Relaxed crystal structures

Tm3GaC (Pm-3m), relaxed in r2SCAN:
{"group": "Pm-3m", "cell": {"a": 4.744}, "sites": [["Tm", "3c", 0, 0.5, 0.5], ["Ga", "1a", 0, 0, 0], ["C", "1b", 0.5, 0.5, 0.5]]}

Tm3InC (Pm-3m), relaxed in r2SCAN:
{"group": "Pm-3m", "cell": {"a": 4.81}, "sites": [["Tm", "3c", 0, 0.5, 0.5], ["In", "1a", 0, 0, 0], ["C", "1b", 0.5, 0.5, 0.5]]}

Cr3GaN (P-4m2), relaxed in r2SCAN:
{"group": "P-4m2", "cell": {"a": 3.977, "c": 3.963}, "sites": [["Cr", "1a", 0, 0, 0], ["Cr", "2g", 0, 0.5, 0.4449], ["Ga", "1b", 0.5, 0.5, 0], ["N", "1d", 0, 0, 0.5]]}

Cr3GaN (Pm-3m), relaxed in PBEsol:
{"group": "Pm-3m", "cell": {"a": 3.776}, "sites": [["Cr", "3c", 0, 0.5, 0.5], ["Ga", "1a", 0, 0, 0], ["N", "1b", 0.5, 0.5, 0.5]]}
